Relaxed structures: SrRu2BGe2

In SrRu2BGe2, one Sr atom in 4 was replaced by K or Ba. All runs used one cell of 24 atoms, in which the atoms and the lattice relaxed.

SrRu2BGe2 (P4/mmm), relaxed in r2SCAN:
{"group": "P4/mmm", "cell": {"a": 4.179, "c": 5.679}, "sites": [["B", "1b", 0, 0, 0.5], ["Ge", "2h", 0.5, 0.5, 0.2335], ["Ru", "2e", 0, 0.5, 0.5], ["Sr", "1a", 0, 0, 0]]}

SrRu2BGe2 (P4/mmm), relaxed in HSE06:
{"group": "P4/mmm", "cell": {"a": 4.159, "c": 5.682}, "sites": [["B", "1b", 0, 0, 0.5], ["Ge", "2h", 0.5, 0.5, 0.2361], ["Ru", "2e", 0, 0.5, 0.5], ["Sr", "1a", 0, 0, 0]]}

K substituting for Sr in SrRu2BGe2 (P4/mmm), 1 in 4, relaxed in r2SCAN:
{"group": "I4/mmm", "cell": {"a": 8.343, "c": 11.441}, "sites": [["B", "4d", 0, 0.5, 0.25], ["B", "4e", 0, 0, 0.2477], ["Ge", "16m", 0.2486, 0.2486, 0.1181], ["K", "2a", 0, 0, 0], ["Ru", "16n", 0, 0.2505, 0.2526], ["Sr", "2b", 0, 0, 0.5], ["Sr", "4c", 0, 0.5, 0]]}

K substituting for Sr in SrRu2BGe2 (P4/mmm), 1 in 4, relaxed in PBEsol:
{"group": "I4/mmm", "cell": {"a": 8.299, "c": 11.317}, "sites": [["B", "4d", 0, 0.5, 0.25], ["B", "4e", 0, 0, 0.2476], ["Ge", "16m", 0.2483, 0.2483, 0.117], ["K", "2a", 0, 0, 0], ["Ru", "16n", 0, 0.2505, 0.2528], ["Sr", "2b", 0, 0, 0.5], ["Sr", "4c", 0, 0.5, 0]]}

K substituting for Sr in SrRu2BGe2 (P4/mmm), 1 in 4, relaxed in HSE06:
{"group": "I4/mmm", "cell": {"a": 8.309, "c": 11.418}, "sites": [["B", "4d", 0, 0.5, 0.25], ["B", "4e", 0, 0, 0.2475], ["Ge", "16m", 0.2483, 0.2483, 0.1191], ["K", "2a", 0, 0, 0], ["Ru", "16n", 0, 0.2504, 0.2527], ["Sr", "2b", 0, 0, 0.5], ["Sr", "4c", 0, 0.5, 0]]}

Ba substituting for Sr in SrRu2BGe2 (P4/mmm), 1 in 4, relaxed in r2SCAN:
{"group": "I4/mmm", "cell": {"a": 8.374, "c": 11.53}, "sites": [["B", "4d", 0, 0.5, 0.25], ["B", "4e", 0, 0, 0.2536], ["Ba", "2a", 0, 0, 0], ["Ge", "16m", 0.2484, 0.2484, 0.3811], ["Ru", "16n", 0, 0.2505, 0.2516], ["Sr", "2b", 0, 0, 0.5], ["Sr", "4c", 0, 0.5, 0]]}

Ba substituting for Sr in SrRu2BGe2 (P4/mmm), 1 in 4, relaxed in PBEsol:
{"group": "I4/mmm", "cell": {"a": 8.327, "c": 11.369}, "sites": [["B", "4d", 0, 0.5, 0.25], ["B", "4e", 0, 0, 0.2535], ["Ba", "2a", 0, 0, 0], ["Ge", "16m", 0.2488, 0.2488, 0.3827], ["Ru", "16n", 0, 0.2504, 0.2513], ["Sr", "2b", 0, 0, 0.5], ["Sr", "4c", 0, 0.5, 0]]}

Ba substituting for Sr in SrRu2BGe2 (P4/mmm), 1 in 4, relaxed in HSE06:
{"group": "I4/mmm", "cell": {"a": 8.332, "c": 11.527}, "sites": [["B", "4d", 0, 0.5, 0.25], ["B", "4e", 0, 0, 0.2532], ["Ba", "2a", 0, 0, 0], ["Ge", "16m", 0.2488, 0.2488, 0.3799], ["Ru", "16n", 0, 0.2504, 0.2514], ["Sr", "2b", 0, 0, 0.5], ["Sr", "4c", 0, 0.5, 0]]}
